Relaxed surfaces of AgBiF4 (P4/mmm)

Miller indices refer to the conventional cell with roughly a = 4.0 Å, c = 5.9 Å. A slab's termination, or an adsorbate's site, needn't be the most stable one. Unless it was free, the lattice is the bulk crystal's, which may come from another functional.

A (101) slab (5 Ag, 5 Bi and 20 F atoms), relaxed in r2SCAN:
30
Lattice="3.9573 0 0 0 7.0347 0 0 0 29.3364" pbc="T T F"
F 0 0.26 7.337
F 1.979 3.448 7.46
Ag 0 4.809 8.07
Bi 1.979 1.352 8.171
F 0 2.328 8.951
F 1.979 6.089 9.061
F 1.979 1.297 10.413
F 0 4.993 10.684
Ag 0 2.578 11.419
Bi 1.979 6.072 11.376
F 0 0.174 12.108
F 1.979 3.906 12.283
F 1.979 6.069 13.788
F 0 2.792 13.917
Ag 0 0.356 14.668
Bi 1.979 3.874 14.668
F 0 4.955 15.42
F 1.979 1.678 15.549
F 1.979 3.841 17.053
F 0 0.539 17.229
Ag 0 5.169 17.918
Bi 1.979 1.675 17.961
F 0 2.755 18.653
F 1.979 6.45 18.924
F 1.979 1.658 20.275
F 0 5.419 20.386
Bi 1.979 6.395 21.165
Ag 0 2.938 21.267
F 1.979 4.299 21.876
F 0 0.453 22

A (100) slab (8 Ag, 8 Bi and 32 F atoms), relaxed in r2SCAN:
48
Lattice="3.9573 0 0 0 11.6321 0 0 0 30.2893" pbc="T T F"
Ag 0 5.816 7.404
F 1.979 4.328 7.467
F 1.979 7.304 7.467
F 0 1.676 9.024
F 0 9.957 9.024
Bi 1.979 3.011 9.226
Bi 1.979 8.621 9.226
F 0 4.257 9.38
F 0 7.375 9.38
Ag 0 0 10.932
F 1.979 4.191 11.149
F 1.979 7.441 11.149
F 1.979 1.556 11.21
F 1.979 10.076 11.21
Ag 0 5.816 11.328
F 0 1.527 13.161
Bi 1.979 2.805 13.167
F 0 4.161 13.165
F 0 7.471 13.165
Bi 1.979 8.827 13.167
F 0 10.105 13.161
F 1.979 1.586 15.138
Ag 0 5.816 15.083
F 1.979 10.046 15.138
Ag 0 0 15.206
F 1.979 4.23 15.152
F 1.979 7.402 15.152
F 0 1.655 17.124
Bi 1.979 3.011 17.122
F 0 4.289 17.128
F 0 7.343 17.128
Bi 1.979 8.621 17.122
F 0 9.977 17.124
Ag 0 0 18.961
F 1.979 1.625 19.14
F 1.979 4.26 19.079
F 1.979 7.372 19.079
F 1.979 10.007 19.14
Ag 0 5.816 19.358
F 0 1.559 20.909
F 0 10.073 20.909
Bi 1.979 2.805 21.064
Bi 1.979 8.827 21.064
F 0 4.141 21.266
F 0 7.492 21.266
F 1.979 1.488 22.822
F 1.979 10.144 22.822
Ag 0 0 22.886

A (102) slab (10 Ag, 10 Bi and 40 F atoms), relaxed in r2SCAN:
60
Lattice="7.9146 0 0 0 9.8218 0 0 0 26.1768" pbc="T T F"
F 0 2.823 7.236
F 3.957 3.211 7.24
Ag 0 0.47 7.447
F 2.036 0.948 8.494
F 5.878 0.948 8.494
Bi 2.021 3.415 8.518
Bi 5.893 3.415 8.518
F 1.999 5.598 8.477
F 5.916 5.598 8.477
F 0 9.08 9.523
F 0 4.043 9.585
Ag 0 6.543 9.569
Ag 3.957 6.575 9.558
F 3.957 4.029 9.669
F 3.957 9.011 9.73
F 1.986 2.519 10.618
F 5.929 2.519 10.618
Bi 2.008 0.064 10.653
Bi 5.907 0.064 10.653
F 1.931 7.547 10.841
F 5.984 7.547 10.841
F 0 0.858 11.684
F 3.957 0.895 11.707
Ag 0 3.385 11.989
F 3.957 5.966 12.043
Ag 3.957 3.391 12.06
F 0 5.946 12.06
F 1.999 9.143 12.92
F 5.916 9.143 12.92
Bi 1.979 6.76 13.088
Bi 5.936 6.76 13.088
F 1.959 4.377 13.257
F 5.956 4.377 13.257
Ag 0 0.308 14.116
F 0 7.555 14.134
F 3.957 7.575 14.116
Ag 3.957 0.314 14.187
F 0 2.804 14.469
F 3.957 2.841 14.493
F 2.026 5.974 15.336
F 5.888 5.974 15.336
Bi 1.95 3.635 15.524
Bi 5.965 3.635 15.524
F 1.972 1.18 15.559
F 5.943 1.18 15.559
F 0 4.51 16.447
F 0 9.491 16.508
Ag 0 6.946 16.618
Ag 3.957 6.978 16.608
F 3.957 9.478 16.592
F 3.957 4.441 16.654
Bi 1.936 0.284 17.658
Bi 5.979 0.284 17.658
F 1.921 2.751 17.683
F 5.994 2.751 17.683
F 1.959 7.923 17.7
F 5.956 7.923 17.7
Ag 3.957 3.229 18.73
F 0 0.488 18.937
F 3.957 0.876 18.94

A (112) slab (6 Ag, 6 Bi and 24 F atoms), relaxed in r2SCAN:
36
Lattice="5.5965 0 0 0 8.0714 0 0 0 24.7308" pbc="T T F"
F 1.295 2.075 7.285
F 4.302 2.075 7.285
Ag 0 4.167 7.405
Bi 0 0.361 7.452
F 1.405 6.254 7.457
F 4.192 6.254 7.457
F 1.305 0.226 9.18
F 4.291 0.226 9.18
Bi 2.798 6.2 9.194
Ag 2.798 2.285 9.258
F 1.453 4.388 9.412
F 4.144 4.388 9.412
F 1.352 6.256 11.276
F 4.245 6.256 11.276
Ag 0 0.297 11.413
Bi 0 4.421 11.437
F 1.434 2.387 11.464
F 4.162 2.387 11.464
Bi 2.798 2.331 13.294
F 1.364 4.365 13.267
F 4.232 4.365 13.267
Ag 2.798 6.455 13.317
F 1.447 0.496 13.455
F 4.15 0.496 13.455
F 1.345 2.365 15.319
F 4.251 2.365 15.319
Bi 0 0.552 15.537
Ag 0 4.467 15.473
F 1.493 6.526 15.551
F 4.104 6.526 15.551
F 1.394 0.498 17.274
F 4.203 0.498 17.274
Ag 2.798 2.585 17.326
Bi 2.798 6.391 17.279
F 1.504 4.677 17.446
F 4.093 4.677 17.446
